Relaxed crystal structures

YPuO4 (P4/mmm), relaxed in r2SCAN:
{"group": "P4/mmm", "cell": {"a": 3.746, "c": 5.338}, "sites": [["Y", "1a", 0, 0, 0], ["Pu", "1d", 0.5, 0.5, 0.5], ["O", "4i", 0, 0.5, 0.2621]]}

Y2CdO4 (Fd-3m), relaxed in r2SCAN:
{"group": "Fd-3m", "origin": 2, "cell": {"a": 9.526}, "sites": [["Cd", "8a", 0.125, 0.125, 0.125], ["Y", "16d", 0.5, 0.5, 0.5], ["O", "32e", 0.262, 0.262, 0.262]]}

YCuO2 (P63/mmc), relaxed in BEEF-vdW:
{"group": "P6_3/mmc", "cell": {"a": 3.567, "c": 11.518}, "sites": [["Y", "2a", 0, 0, 0], ["Cu", "2c", "1/3", "2/3", 0.25], ["O", "4f", "1/3", "2/3", 0.0898]]}

YNbO4 (I41/a), relaxed in BEEF-vdW:
{"group": "I4_1/a", "origin": 2, "cell": {"a": 5.249, "c": 11.176}, "sites": [["Y", "4b", 0, 0.25, 0.625], ["Nb", "4a", 0, 0.25, 0.125], ["O", "16f", 0.1722, -0.0027, 0.2128]]}

YAlO3 (R-3c), relaxed in BEEF-vdW:
{"group": "R-3c", "cell": {"a": 5.314, "c": 12.786}, "sites": [["Y", "6a", 0, 0, 0.25], ["Al", "6b", 0, 0, 0], ["O", "18e", 0.5768, 0, 0.25]]}
